Relaxed structures from a DFT study of one Cr atom on free-standing monolayer 1H-WSe2 with two neighbouring empty Se columns

They can include metastable forms and reference structures, such as a clean host or a free molecule. Learned potentials proposed many of the starting structures, and made any amorphous part.

A slab (CrSe50W27, net moment 2 μB), relaxed in r2SCAN+rVV10:
78
Lattice="14.8463 8.5715 0 -14.8463 8.5715 0 0 0 17" pbc="T T F"
Se 12.576 7.28 6.631
Se 2.163 1.248 6.705
Se 0.761 4.115 6.713
Se -2.427 4.182 6.68
Se 4.064 4.204 6.705
Se -5.766 4.288 6.673
Se -10.869 7.148 6.692
Se -4.117 7.137 6.685
Se -0.828 7.11 6.696
Se 2.452 7.084 6.696
Se 5.772 7.116 6.689
Se -7.465 7.152 6.682
Se 9.136 7.166 6.683
Se -9.165 9.989 6.697
Se -5.777 10.015 6.692
Se -2.447 10.038 6.691
Se 0.821 10.007 6.691
Se 4.117 9.989 6.681
Se 7.454 9.993 6.673
Se 10.856 10.021 6.666
Se -7.422 12.853 6.689
Se -4.048 12.918 6.696
Se 2.439 12.924 6.68
Se 5.763 12.854 6.676
Se -0.723 12.996 6.69
W -2.264 2.255 8.324
W -7.432 5.236 8.336
W -4.106 5.207 8.337
W 5.75 5.2 8.347
W 9.108 5.259 8.339
W -9.147 8.086 8.344
W -5.786 8.093 8.342
W -2.468 8.105 8.347
W 4.112 8.072 8.345
W 7.453 8.09 8.337
W 10.844 8.137 8.319
W 14.03 8.461 8.255
W -7.458 10.944 8.346
W 5.784 10.942 8.337
W -4.102 10.99 8.346
W -0.795 11.019 8.346
W 2.469 10.969 8.342
W 9.122 10.953 8.329
W 4.102 13.817 8.343
W -2.363 13.935 8.335
W 0.911 14.042 8.342
W 0.534 2.208 8.375
W -0.831 5.169 8.354
W 2.426 5.158 8.361
W -12.63 7.889 8.36
W 0.818 8.08 8.352
W -10.863 10.861 8.355
Se 0.754 4.139 10.026
Se -2.442 4.168 9.994
Se 4.077 4.207 10.002
Se -5.766 4.282 9.993
Se -10.85 7.138 10.002
Se -7.461 7.146 9.998
Se -4.121 7.129 9.999
Se -0.833 7.113 10.006
Se 2.457 7.096 10.009
Se 5.781 7.122 9.996
Se 9.15 7.174 9.983
Se 12.615 7.343 9.999
Se -12.646 9.821 10.035
Se -9.151 9.984 9.998
Se -5.777 10.013 9.996
Se -2.451 10.039 10.004
Se 0.824 10.011 10.003
Se 4.122 9.994 10
Se 7.461 9.997 9.993
Se 10.854 10.02 9.981
Se -7.413 12.857 9.998
Se -4.048 12.928 9.985
Se 2.441 12.918 9.998
Se 5.769 12.85 10
Se -0.724 13.017 10
Cr 0.42 15.96 10.37

A slab (CrSe50W27, net moment 2 μB), relaxed in r2SCAN+rVV10:
78
Lattice="14.8463 8.5715 0 -14.8463 8.5715 0 0 0 17" pbc="T T F"
Se 2.638 12.754 6.706
Se 0.756 4.192 6.816
Se -5.753 4.313 6.836
Se -2.456 4.293 6.8
Se -10.879 7.111 6.841
Se -0.833 7.15 6.849
Se 2.466 7.092 6.838
Se 5.797 7.091 6.84
Se -7.471 7.162 6.841
Se -4.129 7.183 6.838
Se 9.14 7.174 6.837
Se 12.609 7.376 6.815
Se 4.179 9.925 6.834
Se 0.851 10.002 6.841
Se 7.466 9.987 6.834
Se -2.43 10.074 6.846
Se 10.802 10.066 6.839
Se 5.824 12.839 6.839
Se -4.086 12.917 6.8
Se 4.06 4.199 6.851
Se -12.675 9.791 6.897
Se -9.172 9.976 6.85
Se -5.777 10.031 6.853
Se -7.419 12.851 6.852
Se -0.692 13.043 6.891
W 0.545 2.344 8.5
W -2.397 2.456 8.5
W -0.842 5.209 8.5
W 2.422 5.178 8.5
W 5.745 5.187 8.5
W -7.403 5.25 8.5
W -4.106 5.269 8.5
W 9.122 5.267 8.5
W -12.633 7.766 8.5
W 4.143 8.031 8.5
W -9.167 8.071 8.5
W -5.796 8.113 8.5
W -2.478 8.143 8.5
W 0.835 8.089 8.5
W 7.46 8.078 8.5
W 10.793 8.154 8.501
W 13.798 8.88 8.502
W -10.87 10.856 8.5
W -7.469 10.938 8.5
W 2.544 10.898 8.5
W 5.811 10.918 8.5
W -4.094 11.027 8.5
W -0.759 11.023 8.5
W 9.099 10.98 8.5
W 1.23 13.627 8.5
W 4.141 13.767 8.5
W -2.531 13.918 8.5
Cr -0.289 15.317 8.501
Se 4.06 4.199 10.15
Se -12.675 9.791 10.104
Se -5.777 10.031 10.148
Se -7.419 12.851 10.149
Se -0.691 13.044 10.11
Se 0.756 4.192 10.184
Se -5.753 4.313 10.165
Se -2.456 4.293 10.201
Se -10.88 7.111 10.159
Se -0.833 7.15 10.152
Se 2.466 7.092 10.163
Se 5.797 7.091 10.16
Se -7.471 7.162 10.16
Se -4.129 7.183 10.163
Se 9.14 7.174 10.163
Se 12.608 7.376 10.187
Se 4.178 9.925 10.167
Se -9.172 9.976 10.151
Se 0.851 10.002 10.16
Se 7.466 9.987 10.167
Se -2.43 10.075 10.154
Se 10.802 10.066 10.162
Se 5.824 12.839 10.161
Se -4.086 12.917 10.201
Se 2.638 12.754 10.294

A slab (CrSe50W27, net moment 2 μB), relaxed in r2SCAN+rVV10:
78
Lattice="14.8463 8.5715 0 -14.8463 8.5715 0 0 0 17" pbc="T T F"
Se -2.256 15.824 6.63
Se 2.163 1.251 6.704
Se -2.435 4.223 6.678
Se 0.755 4.157 6.691
Se 4.068 4.213 6.696
Se -5.771 4.281 6.69
Se 7.42 4.29 6.688
Se -4.137 7.143 6.681
Se -0.834 7.136 6.675
Se 2.461 7.103 6.682
Se 5.784 7.134 6.692
Se -10.902 7.174 6.712
Se -7.486 7.154 6.695
Se 9.162 7.18 6.695
Se -9.174 9.99 6.704
Se -5.798 10.014 6.689
Se -2.466 10.031 6.673
Se 0.83 10.007 6.672
Se 4.121 10.01 6.684
Se 7.468 10.006 6.69
Se 10.891 10.02 6.689
Se -4.073 12.903 6.682
Se 5.743 12.873 6.695
Se -0.741 12.964 6.666
Se 2.407 12.952 6.68
W -2.232 2.34 8.34
W -4.113 5.227 8.341
W -0.83 5.216 8.341
W 2.428 5.179 8.344
W 5.748 5.213 8.345
W 9.108 5.259 8.338
W -5.8 8.098 8.345
W -2.479 8.11 8.336
W 0.817 8.09 8.336
W 4.114 8.087 8.341
W 7.466 8.098 8.345
W 10.885 8.131 8.335
W 9.143 10.947 8.345
W -7.469 10.953 8.346
W -4.115 10.983 8.337
W -0.8 10.997 8.329
W 2.455 10.985 8.336
W 5.784 10.954 8.347
W -2.379 13.896 8.319
W 0.82 14.057 8.323
W -0.508 16.495 8.255
W 0.517 2.261 8.359
W 3.975 2.306 8.355
W -7.441 5.241 8.351
W -12.669 7.933 8.374
W -9.167 8.095 8.36
W 4.061 13.84 8.353
Se 2.182 1.282 10.034
Se -2.439 4.226 9.997
Se 0.756 4.178 10.002
Se 4.07 4.227 9.998
Se -5.765 4.281 10.002
Se 7.427 4.296 9.998
Se -4.131 7.145 9.999
Se -0.834 7.143 10
Se 2.457 7.109 9.998
Se 5.782 7.135 9.996
Se -10.886 7.157 10.025
Se -7.473 7.153 10.008
Se 9.171 7.175 9.985
Se -9.165 10 10.001
Se -5.788 10.018 9.995
Se -2.459 10.036 9.993
Se 0.824 10.01 9.993
Se 4.112 10.011 9.998
Se 7.468 10.003 10.003
Se 10.909 10.009 9.998
Se -4.059 12.911 9.983
Se 2.388 12.946 9.993
Se 5.743 12.867 10.005
Se -0.742 12.964 9.981
Se -2.181 15.827 9.999
Cr -0.818 0.957 10.37
